Relaxed structures from a DFT study of MoO2Cl2 adsorbed on Si-terminated hexagonal MoSi2(10-11)

They can include metastable forms and reference structures, such as a clean host or a free molecule. Learned potentials proposed many of the starting structures, and made any amorphous part.

A slab (Cl2Mo19O2Si42), relaxed in rev-vdW-DF2 with the first 27 atoms held:
65
Lattice="10.3614 0 0 -1.1248 10.3002 0 0 0 22.5" pbc="T T F"
Si 4.466 0.665 6
Si 9.451 2.389 6.018
Si 7.545 4.098 6
Si 2.169 5.822 6.018
Si 0.262 7.532 6
Si 5.248 9.255 6.018
Si 1.502 1.751 6.596
Si 4.58 5.184 6.596
Si 7.659 8.617 6.596
Si 7.383 1.099 7.139
Mo 5.476 2.832 7.148
Si 0.1 4.532 7.139
Mo 8.555 6.265 7.148
Si 3.179 7.965 7.139
Mo 1.273 9.699 7.148
Mo 9.818 0.487 7.717
Mo 2.536 3.92 7.717
Mo 5.614 7.354 7.717
Si 3.408 1.566 8.296
Mo 8.417 3.292 8.287
Si 6.487 4.999 8.296
Mo 1.134 6.726 8.287
Si -0.796 8.433 8.296
Mo 4.213 10.159 8.287
Si 0.491 2.657 8.839
Si 3.57 6.09 8.839
Si 6.649 9.524 8.839
Si 1.389 0.369 9.369
Si 6.363 2.133 9.424
Si 4.46 3.797 9.384
Si 9.441 5.51 9.418
Si 7.544 7.232 9.375
Si 2.173 8.963 9.415
Si 8.758 1.463 10.052
Si 1.503 4.911 10.073
Si 4.573 8.337 10.07
Mo 2.381 2.551 10.493
Mo 5.425 5.965 10.474
Si 0.104 7.658 10.491
Si 4.24 0.788 10.568
Si 7.371 4.26 10.591
Mo 8.488 9.379 10.555
Mo 6.683 0.233 11.081
Mo 9.822 3.627 11.165
Mo 2.524 7.067 11.213
Mo 8.338 6.469 11.615
Mo 1.043 9.896 11.607
Mo 5.309 3.047 11.69
Si 0.246 1.25 11.833
Si 3.397 4.716 11.808
Si 6.403 8.121 11.808
Si 0.397 5.848 12.232
Si 7.755 2.495 12.335
Si 3.456 9.269 12.333
Si 8.567 0.191 12.683
Si -0.674 8.352 12.711
Si 1.478 3.51 12.843
Si 6.285 5.195 12.835
Si 4.589 6.867 12.842
Si 2.744 1.572 12.946
O 4.351 2.101 13.371
Mo 6.064 1.268 13.783
O 4.018 9.882 13.802
Cl 7.039 10.039 14.746
Cl 6.662 2.599 15.559

A slab (Cl2Mo19O2Si42, net moment 0.2 μB), relaxed in rev-vdW-DF2 with the first 27 atoms held:
65
Lattice="10.3614 0 0 -1.1248 10.3002 0 0 0 22.5" pbc="T T F"
Si 4.466 0.665 6
Si 9.451 2.389 6.018
Si 7.545 4.098 6
Si 2.169 5.822 6.018
Si 0.262 7.532 6
Si 5.248 9.255 6.018
Si 1.502 1.751 6.596
Si 4.58 5.184 6.596
Si 7.659 8.617 6.596
Si 7.383 1.099 7.139
Mo 5.476 2.832 7.148
Si 0.1 4.532 7.139
Mo 8.555 6.265 7.148
Si 3.179 7.965 7.139
Mo 1.273 9.699 7.148
Mo 9.818 0.487 7.717
Mo 2.536 3.92 7.717
Mo 5.614 7.354 7.717
Si 3.408 1.566 8.296
Mo 8.417 3.292 8.287
Si 6.487 4.999 8.296
Mo 1.134 6.726 8.287
Si -0.796 8.433 8.296
Mo 4.213 10.159 8.287
Si 0.491 2.657 8.839
Si 3.57 6.09 8.839
Si 6.649 9.524 8.839
Si 1.389 0.369 9.363
Si 6.367 2.093 9.41
Si 4.47 3.808 9.365
Si 7.539 7.239 9.374
Si 2.16 8.966 9.418
Si 9.441 5.539 9.46
Si 8.791 1.495 10.126
Si 1.475 4.896 10.086
Si 4.568 8.353 10.072
Mo 2.359 2.528 10.444
Si 7.32 4.245 10.544
Mo 5.452 5.997 10.487
Mo 8.51 9.414 10.462
Si 4.276 0.826 10.569
Si 0.066 7.691 10.592
Mo 6.728 0.207 11.203
Mo 2.522 7.07 11.164
Mo 9.788 3.639 11.296
Mo 5.221 3.053 11.605
Mo 1.07 9.897 11.595
Mo 8.35 6.516 11.679
Si 6.452 8.165 11.808
Si 0.349 1.257 11.88
Si 3.257 4.673 11.877
Si 3.468 9.315 12.237
Si 7.497 2.376 12.302
Si 0.486 5.949 12.347
Si 8.814 0.026 12.832
Si 3.226 1.696 12.825
Si 4.521 6.96 12.83
Si 9.388 8.645 12.821
Si 1.553 3.384 12.916
Si 5.819 5.031 12.928
O 8.673 3.218 13.17
O 7.397 5.573 13.34
Mo 9.227 5.017 13.87
Cl 0.604 3.773 15.071
Cl 9.311 6.545 15.581
